Relaxed structures: Fm-3m Al(100) on Pm-3m CsCl(110)

6 cells of Al(100) on 2 of CsCl(110), with [011] along [1-10]; the film is strained by +2.9% and −3.0% in the plane and +0.3% along its normal. The learned potential PET-MAD placed the film on the substrate, for up to three pairs of terminations. DFT then relaxed up to 6 Å on each side of the interface, with the rest of the substrate held and the rest of the film rigid, and the same atoms of each slab alone.

The interface (Al36Cl14Cs14), relaxed in r2SCAN+rVV10:
64
Lattice="0 5.7877 0 -8.185 0 0 0 0 44.8" pbc="T T F"
Cs -8.181 -0.001 6.906
Cs -4.089 -0.001 6.906
Cl -6.138 2.89 6.926
Cl -2.046 2.89 6.926
Cl -6.141 0.001 9.773
Cl -2.049 0.001 9.773
Cs -8.177 2.9 9.794
Cs -4.085 2.9 9.794
Cs -4.092 0 12.705
Cs 0 0 12.705
Cl -6.139 2.894 12.705
Cl -2.046 2.894 12.705
Cl -6.139 0 15.599
Cl -2.046 0 15.599
Cs -4.092 2.894 15.599
Cs 0 2.894 15.599
Cs -4.092 0 18.493
Cs 0 0 18.493
Cl -6.139 2.894 18.493
Cl -2.046 2.894 18.493
Cl -6.144 0.007 21.322
Cs -4.102 2.903 21.379
Cs -0.003 2.904 21.377
Cl -2.052 0.009 21.45
Cl -6.151 2.903 24.073
Cs -8.138 0.005 24.276
Cs -4.162 0.007 24.274
Cl -2.067 2.921 24.642
Al -2.094 2.992 27.157
Al -2.104 0.123 27.787
Al -7.593 3.1 27.796
Al -4.786 3.101 27.789
Al -7.544 0.2 27.891
Al -4.852 0.199 27.885
Al -6.196 1.661 29.849
Al -3.451 1.672 29.803
Al -0.757 1.672 29.803
Al -3.455 4.505 29.823
Al -0.753 4.504 29.824
Al -6.196 4.522 29.856
Al -7.567 0.196 31.849
Al -4.825 0.196 31.85
Al -2.104 0.196 31.875
Al -7.565 3.085 31.873
Al -4.827 3.085 31.873
Al -2.104 3.087 31.864
Al -6.196 1.64 33.83
Al -3.468 1.64 33.83
Al -0.739 1.64 33.83
Al -6.196 4.534 33.83
Al -3.468 4.534 33.83
Al -0.739 4.534 33.83
Al -7.564 0.193 35.844
Al -4.835 0.193 35.844
Al -2.107 0.193 35.844
Al -7.564 3.087 35.844
Al -4.835 3.087 35.844
Al -2.107 3.087 35.844
Al -6.199 1.637 37.875
Al -3.471 1.637 37.875
Al -0.743 1.637 37.875
Al -6.199 4.531 37.875
Al -3.471 4.531 37.875
Al -0.743 4.531 37.875

The strained slab of Fm-3m Al(100) alone (Al36), relaxed in r2SCAN+rVV10:
36
Lattice="0 5.7877 0 -8.185 0 0 0 0 24" pbc="T T F"
Al -7.565 0.194 6.959
Al -4.837 0.194 6.959
Al -2.108 0.194 6.959
Al -7.565 3.088 6.959
Al -4.837 3.088 6.959
Al -2.108 3.088 6.959
Al -6.201 1.641 9.01
Al -3.472 1.641 9.01
Al -0.744 1.641 9.01
Al -6.201 4.535 9.01
Al -3.472 4.535 9.01
Al -0.744 4.535 9.01
Al -7.564 0.194 11.04
Al -4.836 0.194 11.04
Al -2.108 0.194 11.04
Al -7.564 3.088 11.04
Al -4.836 3.088 11.04
Al -2.108 3.088 11.04
Al -6.2 1.641 13.009
Al -3.471 1.641 13.009
Al -0.743 1.641 13.009
Al -6.2 4.535 13.009
Al -3.471 4.535 13.009
Al -0.743 4.535 13.009
Al -7.567 0.195 15.023
Al -4.839 0.195 15.023
Al -2.111 0.195 15.023
Al -7.567 3.088 15.023
Al -4.839 3.088 15.023
Al -2.111 3.088 15.023
Al -6.203 1.638 17.054
Al -3.475 1.638 17.054
Al -0.747 1.638 17.054
Al -6.203 4.532 17.054
Al -3.475 4.532 17.054
Al -0.747 4.532 17.054
